Relaxed structures from a DFT study of the hcp Ru(0001) / 15 atomic planes of N-terminated rock-salt TiN(111) / hcp Ru(0001) junction

They can include metastable forms and reference structures, such as a clean host or a free molecule. Learned potentials proposed many of the starting structures, and made any amorphous part.

The stack (N56Ru90Ti49), relaxed in r2SCAN under constraints:
195
Lattice="8.0479 0 0 -4.024 6.9697 0 0 0 51" pbc="T T F"
Ru 2.679 0.001 6.5
Ru 5.362 0.001 6.5
Ru 8.044 0.001 6.5
Ru 1.338 2.324 6.5
Ru 4.02 2.324 6.5
Ru 6.703 2.324 6.5
Ru -0.004 4.648 6.5
Ru 2.679 4.648 6.5
Ru 5.362 4.648 6.5
Ru 1.338 0.775 8.64
Ru 4.02 0.775 8.64
Ru 6.703 0.775 8.64
Ru -0.004 3.099 8.64
Ru 2.679 3.099 8.64
Ru 5.362 3.099 8.64
Ru -1.345 5.422 8.64
Ru 1.338 5.422 8.64
Ru 4.02 5.422 8.64
Ru 0 0.005 10.771
Ru 2.683 0.008 10.768
Ru 5.362 0.004 10.808
Ru 1.337 2.327 10.787
Ru 4.018 2.33 10.771
Ru 6.703 2.322 10.769
Ru -0.004 4.647 10.771
Ru 2.674 4.653 10.768
Ru 5.361 4.65 10.772
Ru 1.337 0.789 12.927
Ru 4.032 0.786 12.94
Ru 6.703 0.764 12.941
Ru 0.005 3.097 12.927
Ru 2.67 3.096 12.926
Ru 5.37 3.091 12.897
Ru -1.342 5.438 12.898
Ru 1.324 5.432 12.94
Ru 4.007 5.422 12.898
Ru 5.361 4.651 14.949
Ru 0.053 0.003 14.988
Ru 6.636 2.333 14.975
Ru 3.992 2.379 14.986
Ru -0.034 4.602 14.987
Ru 2.716 4.707 14.975
Ru -1.316 6.914 14.975
Ru 1.339 2.328 15.254
Ru 5.361 0.005 15.436
N 0.772 0.736 16.799
N 5.955 1.647 16.791
N 2.998 2.634 16.798
N 0.242 3.613 16.799
N 2.462 5.639 16.79
N -0.382 6.667 16.791
N 5.36 4.651 16.944
Ti 7.116 0.321 17.781
Ti 4.209 1.366 17.782
Ti -1.51 3.33 17.793
Ti 3.628 4.292 17.795
Ti 0.733 5.296 17.782
Ti -2.132 6.331 17.793
Ti 1.336 2.328 17.966
N 5.361 0.004 19.094
N 2.491 0.991 19.126
N -0.399 1.996 19.127
N 4.772 2.986 19.105
N 1.918 3.996 19.126
N -0.952 4.974 19.105
N 4.214 5.992 19.105
Ti 0.752 0.659 20.34
Ti 5.948 1.666 20.292
Ti 3.072 2.655 20.342
Ti 0.186 3.668 20.341
Ti 5.362 4.65 20.301
Ti 2.482 5.636 20.293
Ti -0.396 6.651 20.293
N 7.079 0.333 21.517
N 4.218 1.328 21.516
N 1.337 2.327 21.524
N -1.543 3.323 21.519
N 3.639 4.323 21.518
N 0.763 5.322 21.517
N -2.11 6.306 21.519
Ti 5.359 0.004 22.715
Ti 2.482 1 22.725
Ti -0.386 2 22.724
Ti 4.784 2.992 22.72
Ti 1.914 3.983 22.726
Ti -0.963 4.981 22.717
Ti 4.212 5.977 22.719
N 0.759 0.666 23.939
N 5.936 1.663 23.936
N 3.064 2.658 23.94
N 0.187 3.658 23.939
N -2.686 4.651 23.935
N 2.488 5.648 23.935
N -0.386 6.64 23.936
Ti 7.085 0.336 25.146
Ti 4.212 1.332 25.144
Ti 1.34 2.327 25.141
Ti -1.538 3.322 25.144
Ti 3.636 4.319 25.144
Ti 0.764 5.314 25.144
Ti -2.109 6.311 25.144
N 5.36 0.005 26.347
N -0.383 1.997 26.348
N 4.213 5.975 26.348
N 2.489 1 26.352
N 4.787 2.992 26.352
N 1.912 3.985 26.352
N -0.962 4.982 26.353
Ti 0.762 0.663 27.564
Ti 5.942 1.663 27.563
Ti 3.065 2.659 27.573
Ti 0.188 3.656 27.568
Ti -2.684 4.652 27.571
Ti 2.487 5.65 27.562
Ti -0.384 6.641 27.567
N 7.087 0.336 28.764
N 4.207 1.335 28.771
N 1.345 2.33 28.77
N -1.537 3.327 28.769
N 3.638 4.311 28.771
N 0.762 5.309 28.77
N -2.105 6.309 28.769
Ti 5.353 0.009 29.946
Ti -0.376 2.004 29.948
Ti 4.214 5.965 29.947
Ti 2.477 0.997 29.995
Ti 4.796 2.982 29.994
Ti 1.919 3.996 29.995
Ti -0.961 4.983 29.986
N 0.775 0.667 31.161
N 5.933 1.672 31.162
N 3.064 2.659 31.193
N 0.187 3.64 31.183
N 5.352 4.659 31.183
N 2.483 5.637 31.162
N -0.372 6.646 31.183
Ti 7.088 0.335 32.322
Ti 4.215 1.297 32.506
Ti 1.309 2.342 32.507
Ti -1.516 3.302 32.494
Ti 3.667 4.337 32.506
Ti 0.772 5.34 32.493
Ti -2.138 6.303 32.495
N -0.96 4.982 33.343
N 5.427 0.029 33.491
N 2.47 1.016 33.497
N -0.396 1.927 33.489
N 4.783 2.966 33.497
N 1.938 3.994 33.498
N 4.159 6.02 33.489
Ru 3.061 2.659 34.852
Ru 7.083 0.337 35.035
Ru 1.786 0.331 35.313
Ru 4.43 0.285 35.301
Ru 0.322 2.661 35.3
Ru 5.714 2.72 35.313
Ru 1.682 4.927 35.312
Ru -0.962 4.983 35.338
Ru 4.432 5.032 35.301
Ru 1.72 1.9 37.347
Ru 4.391 1.878 37.348
Ru 3.074 4.202 37.348
Ru -0.962 1.875 37.361
Ru -2.308 4.196 37.39
Ru 0.392 4.211 37.39
Ru -3.655 6.537 37.361
Ru -0.972 6.542 37.391
Ru 1.729 6.538 37.362
Ru 1.719 0.343 39.52
Ru 4.405 0.334 39.517
Ru 7.085 0.337 39.502
Ru 0.374 2.659 39.517
Ru 3.061 2.661 39.48
Ru 5.739 2.656 39.52
Ru -0.963 4.983 39.517
Ru 1.725 4.981 39.52
Ru 4.403 4.987 39.518
Ru -0.963 1.889 41.648
Ru 1.72 1.889 41.648
Ru 4.402 1.889 41.648
Ru -2.304 4.212 41.648
Ru 0.378 4.212 41.648
Ru 3.061 4.212 41.648
Ru -3.646 6.535 41.648
Ru -0.963 6.535 41.648
Ru 1.72 6.535 41.648
Ru 1.72 0.34 43.789
Ru 4.402 0.34 43.789
Ru 7.085 0.34 43.789
Ru 0.378 2.663 43.789
Ru 3.061 2.663 43.789
Ru 5.744 2.663 43.789
Ru -0.963 4.986 43.789
Ru 1.72 4.986 43.789
Ru 4.402 4.986 43.789

The stack (N56Ru89Ti49), relaxed in r2SCAN under constraints:
194
Lattice="8.0479 0 0 -4.024 6.9697 0 0 0 51" pbc="T T F"
Ru 0 1.549 6.5
Ru 2.683 1.549 6.5
Ru 5.365 1.549 6.5
Ru -1.341 3.872 6.5
Ru 1.341 3.872 6.5
Ru 4.024 3.872 6.5
Ru -2.683 6.195 6.5
Ru 0 6.195 6.5
Ru 2.683 6.195 6.5
Ru 0 0 8.64
Ru 2.683 0 8.64
Ru 5.365 0 8.64
Ru -1.341 2.323 8.64
Ru 1.341 2.323 8.64
Ru 4.024 2.323 8.64
Ru -2.683 4.646 8.64
Ru 0 4.646 8.64
Ru 2.683 4.646 8.64
Ru 2.686 1.542 10.775
Ru 0.003 1.553 10.782
Ru 5.365 1.558 10.777
Ru -1.347 3.882 10.767
Ru 1.34 3.871 10.773
Ru 4.019 3.873 10.768
Ru -2.682 6.196 10.807
Ru 0 6.198 10.76
Ru 2.686 6.202 10.777
Ru 5.365 0.035 12.905
Ru 1.368 2.302 12.93
Ru 4.022 2.319 12.915
Ru 6.705 2.319 12.918
Ru -0.008 4.652 12.885
Ru 2.681 4.658 12.915
Ru 5.335 4.665 12.944
Ru -3.999 6.968 12.922
Ru -1.362 6.957 12.946
Ru -0.029 1.572 14.995
Ru 1.293 3.843 14.965
Ru 3.955 3.845 15.045
Ru -1.346 3.948 14.951
Ru 0.092 6.202 14.956
Ru 2.712 6.163 14.985
Ru 2.664 1.525 15.091
Ru 5.416 1.557 15.088
N 4.042 2.414 16.59
N 1.738 0.563 16.728
N 6.85 1.499 16.741
N 3.496 5.411 16.713
N -1.719 4.463 16.837
N 1.175 3.514 16.918
N 0.549 6.468 16.88
Ti 0.036 0.155 17.597
Ti -1.184 6.14 17.704
Ti 2.305 2.157 17.806
Ti -0.568 3.149 17.753
Ti 4.61 4.169 17.803
Ti 1.726 5.164 17.762
Ti 5.184 1.137 17.86
N -2.876 5.811 19.043
N 3.452 0.838 19.077
N 0.577 1.814 19.058
N 5.749 2.819 19.075
N 2.895 3.811 19.082
N -0.001 4.815 19.1
N 2.314 6.796 19.061
Ti 1.729 0.481 20.241
Ti 3.434 5.487 20.249
Ti 6.917 1.488 20.254
Ti 4.032 2.496 20.297
Ti 1.175 3.491 20.282
Ti -1.713 4.451 20.272
Ti 0.548 6.467 20.286
N 0.009 0.163 21.47
N 5.186 1.157 21.474
N 2.3 2.148 21.473
N -0.566 3.149 21.474
N 4.603 4.155 21.475
N 1.73 5.144 21.476
N -1.151 6.135 21.475
Ti 3.45 0.837 22.68
Ti 0.576 1.828 22.674
Ti 5.753 2.808 22.685
Ti 2.886 3.816 22.68
Ti 0.007 4.812 22.673
Ti -2.861 5.804 22.67
Ti 2.3 6.795 22.677
N 1.727 0.495 23.892
N 6.906 1.488 23.894
N 4.03 2.488 23.9
N 1.156 3.483 23.892
N -1.717 4.479 23.893
N 3.458 5.474 23.893
N 0.578 6.469 23.895
Ti 0.002 0.163 25.1
Ti 5.184 1.159 25.1
Ti 2.304 2.149 25.099
Ti -0.569 3.152 25.101
Ti 4.604 4.146 25.101
Ti 1.73 5.138 25.103
Ti -1.142 6.14 25.104
N 3.46 0.826 26.309
N 0.584 1.824 26.308
N 5.752 2.816 26.309
N 2.879 3.813 26.309
N 0.006 4.808 26.31
N -2.868 5.805 26.301
N 2.305 6.803 26.308
Ti 1.736 0.487 27.519
Ti 6.911 1.496 27.526
Ti 4.024 2.487 27.526
Ti 1.158 3.484 27.528
Ti -1.724 4.475 27.519
Ti 3.462 5.484 27.519
Ti 0.585 6.464 27.527
N -0.003 0.165 28.729
N 5.18 1.159 28.733
N 2.311 2.157 28.725
N -0.567 3.144 28.726
N 4.61 4.135 28.726
N 1.727 5.144 28.725
N -1.136 6.145 28.726
Ti 0.608 1.813 29.92
Ti 2.878 3.842 29.921
Ti -0.016 4.793 29.92
Ti -2.866 5.805 29.898
Ti 3.458 0.845 29.959
Ti 5.771 2.808 29.957
Ti 2.29 6.791 29.958
N 1.728 0.484 31.124
N 1.157 3.482 31.102
N -1.725 4.486 31.124
N 3.468 5.476 31.123
N 6.895 1.487 31.154
N 4.04 2.478 31.154
N 0.585 6.48 31.154
Ti 0.003 0.174 32.362
Ti 4.597 4.137 32.36
Ti -1.13 6.133 32.36
Ti 2.322 2.179 32.456
Ti -0.554 3.125 32.453
Ti 1.701 5.141 32.453
Ti 5.181 1.159 32.608
N 0.622 1.806 33.316
N 2.877 3.858 33.316
N -0.029 4.784 33.318
N 3.408 0.789 33.473
N 5.748 2.877 33.473
N 2.364 6.778 33.475
N -2.868 5.803 33.68
Ru 5.205 4.212 35.125
Ru -1.511 6.617 35.126
Ru 3.794 6.569 35.127
Ru 3.815 1.884 35.242
Ru 6.497 1.968 35.242
Ru 1.205 6.572 35.243
Ru 1.096 1.949 35.258
Ru 2.508 4.188 35.257
Ru -0.137 4.293 35.257
Ru -0.185 1.124 37.302
Ru 2.493 1.151 37.301
Ru 5.18 1.152 37.309
Ru -1.527 3.48 37.299
Ru 1.155 3.476 37.338
Ru 3.863 3.492 37.302
Ru -2.867 5.799 37.307
Ru -0.212 5.813 37.301
Ru 2.501 5.796 37.301
Ru 3.837 1.927 39.449
Ru 1.156 6.572 39.449
Ru 1.153 1.929 39.467
Ru 6.521 1.928 39.45
Ru 2.496 4.247 39.467
Ru -0.183 4.251 39.467
Ru 5.185 4.255 39.458
Ru -1.533 6.576 39.458
Ru 3.839 6.567 39.458
Ru -0.186 1.157 41.595
Ru 2.497 1.157 41.595
Ru 5.18 1.157 41.595
Ru -1.527 3.48 41.595
Ru 1.156 3.48 41.595
Ru 3.838 3.48 41.595
Ru -2.868 5.803 41.595
Ru -0.186 5.803 41.595
Ru 2.497 5.803 41.595
Ru 1.156 1.931 43.735
Ru 3.838 1.931 43.735
Ru 6.521 1.931 43.735
Ru -0.186 4.254 43.735
Ru 2.497 4.254 43.735
Ru 5.18 4.254 43.735
Ru -1.527 6.577 43.735
Ru 1.156 6.577 43.735
Ru 3.838 6.577 43.735

One of the parted halves (N56Ru45Ti49), relaxed in r2SCAN with the first 18 atoms held:
150
Lattice="8.0479 0 0 -4.024 6.9697 0 0 0 51" pbc="T T F"
Ru 0 1.549 6.5
Ru 2.683 1.549 6.5
Ru 5.365 1.549 6.5
Ru -1.341 3.872 6.5
Ru 1.341 3.872 6.5
Ru 4.024 3.872 6.5
Ru -2.683 6.195 6.5
Ru 0 6.195 6.5
Ru 2.683 6.195 6.5
Ru 0 0 8.64
Ru 2.683 0 8.64
Ru 5.365 0 8.64
Ru -1.341 2.323 8.64
Ru 1.341 2.323 8.64
Ru 4.024 2.323 8.64
Ru -2.683 4.646 8.64
Ru 0 4.646 8.64
Ru 2.683 4.646 8.64
Ru 2.69 1.55 10.777
Ru 0 1.554 10.785
Ru 5.365 1.559 10.777
Ru -1.34 3.879 10.768
Ru 1.34 3.875 10.767
Ru 4.02 3.872 10.778
Ru -2.68 6.199 10.785
Ru 0.003 6.197 10.768
Ru 2.683 6.198 10.784
Ru 0.002 0.004 12.926
Ru 2.689 0.006 12.935
Ru 5.366 0.032 12.933
Ru -1.343 2.33 12.933
Ru 1.37 2.313 12.934
Ru 4.025 2.327 12.929
Ru 2.684 4.646 12.935
Ru 5.343 4.635 12.934
Ru 0.002 4.65 12.897
Ru -0.046 1.554 14.992
Ru 1.296 3.834 14.979
Ru -1.349 3.939 14.978
Ru -2.657 6.242 14.994
Ru 0.063 6.178 14.979
Ru 2.709 6.158 14.994
Ru 2.67 1.51 15.11
Ru 5.414 1.558 15.107
Ru 4.002 3.914 15.109
N 4.031 2.328 16.555
N 1.779 0.375 16.762
N 6.849 1.356 16.761
N 3.465 5.257 16.761
N 1.193 3.35 16.919
N -1.712 4.277 16.918
N 0.543 6.329 16.918
Ti 0.007 0.005 17.627
Ti -0.538 2.991 17.782
Ti 1.718 5.009 17.782
Ti -1.157 5.954 17.781
Ti 5.185 0.989 17.874
Ti 2.294 2 17.874
Ti 4.615 3.996 17.873
N 3.461 0.681 19.111
N 0.581 1.655 19.082
N 5.746 2.659 19.111
N 2.891 3.648 19.111
N 0.009 4.653 19.134
N -2.874 5.656 19.081
N 2.319 6.647 19.081
Ti 1.732 0.319 20.276
Ti 6.923 1.343 20.276
Ti 4.032 2.329 20.334
Ti 1.182 3.342 20.314
Ti -1.713 4.291 20.313
Ti 3.442 5.326 20.276
Ti 0.557 6.324 20.314
N 0.01 0.006 21.5
N 5.193 1 21.507
N 2.302 1.99 21.507
N -0.56 2.991 21.508
N 4.605 3.999 21.507
N 1.734 4.99 21.508
N -1.145 5.977 21.508
Ti 3.453 0.678 22.715
Ti 0.58 1.672 22.708
Ti 5.755 2.652 22.715
Ti 2.894 3.659 22.715
Ti 0.01 4.653 22.705
Ti -2.857 5.649 22.708
Ti 2.305 6.636 22.708
N 1.732 0.338 23.924
N 6.911 1.331 23.925
N 4.035 2.329 23.933
N 1.161 3.327 23.925
N -1.713 4.32 23.925
N 3.462 5.319 23.925
N 0.584 6.311 23.925
Ti 0.012 0.006 25.133
Ti 5.191 1.004 25.134
Ti 2.31 1.992 25.134
Ti -0.564 2.994 25.138
Ti 4.606 3.992 25.134
Ti 1.736 4.983 25.138
Ti -1.136 5.98 25.138
N 3.463 0.67 26.335
N 0.587 1.666 26.334
N 5.759 2.662 26.335
N 2.886 3.655 26.335
N 0.012 4.652 26.336
N -2.862 5.648 26.334
N 2.311 6.643 26.334
Ti 1.734 0.338 27.549
Ti 6.913 1.331 27.548
Ti 4.037 2.329 27.548
Ti 1.164 3.327 27.547
Ti -1.711 4.318 27.547
Ti 3.464 5.319 27.549
Ti 0.585 6.311 27.548
N 0.013 0.006 28.766
N 5.186 1.002 28.763
N 2.313 1.998 28.763
N -0.562 2.992 28.763
N 4.612 3.988 28.763
N 1.738 4.984 28.763
N -1.137 5.98 28.763
Ti 3.464 0.67 29.993
Ti 0.588 1.666 29.988
Ti 5.762 2.663 29.992
Ti 2.887 3.658 29.992
Ti 0.014 4.653 29.99
Ti -2.86 5.65 29.988
Ti 2.315 6.643 29.988
N 1.739 0.338 31.095
N 6.912 1.334 31.095
N 4.038 2.329 31.095
N 1.164 3.325 31.095
N -1.711 4.319 31.096
N 3.462 5.316 31.095
N 0.588 6.312 31.095
Ti 0.014 0.005 32.64
Ti 5.188 1.001 32.641
Ti 2.313 1.996 32.641
Ti -0.561 2.993 32.64
Ti 4.613 3.988 32.64
Ti 1.739 4.983 32.64
Ti -1.135 5.979 32.641
N 3.463 0.669 33.362
N 0.589 1.665 33.362
N 5.763 2.66 33.362
N 2.889 3.656 33.362
N 0.015 4.652 33.362
N -2.86 5.648 33.362
N 2.314 6.643 33.362

One of the parted halves (Ru45), relaxed in r2SCAN with the first 18 atoms held:
45
Lattice="8.0479 0 0 -4.024 6.9697 0 0 0 51" pbc="T T F"
Ru -0.193 0.991 41.614
Ru 2.49 0.991 41.614
Ru 5.173 0.991 41.614
Ru -1.534 3.315 41.614
Ru 1.149 3.315 41.614
Ru 3.831 3.315 41.614
Ru -2.875 5.638 41.614
Ru -0.193 5.638 41.614
Ru 2.49 5.638 41.614
Ru 1.149 1.766 43.754
Ru 3.831 1.766 43.754
Ru 6.514 1.766 43.754
Ru -0.193 4.089 43.754
Ru 2.49 4.089 43.754
Ru 5.173 4.089 43.754
Ru -1.534 6.412 43.754
Ru 1.149 6.412 43.754
Ru 3.831 6.412 43.754
Ru 1.149 1.763 35.256
Ru 3.832 1.763 35.256
Ru 6.514 1.763 35.256
Ru -0.192 4.086 35.256
Ru 2.49 4.086 35.256
Ru 5.173 4.086 35.256
Ru -1.534 6.409 35.256
Ru 1.149 6.409 35.256
Ru 3.832 6.409 35.256
Ru -0.192 0.99 37.319
Ru 2.49 0.99 37.319
Ru 5.173 0.99 37.319
Ru -1.534 3.313 37.319
Ru 1.149 3.313 37.319
Ru 3.832 3.313 37.319
Ru -2.875 5.637 37.319
Ru -0.192 5.637 37.319
Ru 2.49 5.637 37.319
Ru 1.149 1.76 39.475
Ru 3.832 1.76 39.475
Ru 6.514 1.76 39.475
Ru -0.192 4.084 39.475
Ru 2.49 4.084 39.475
Ru 5.173 4.084 39.475
Ru -1.534 6.407 39.475
Ru 1.149 6.407 39.475
Ru 3.831 6.407 39.475
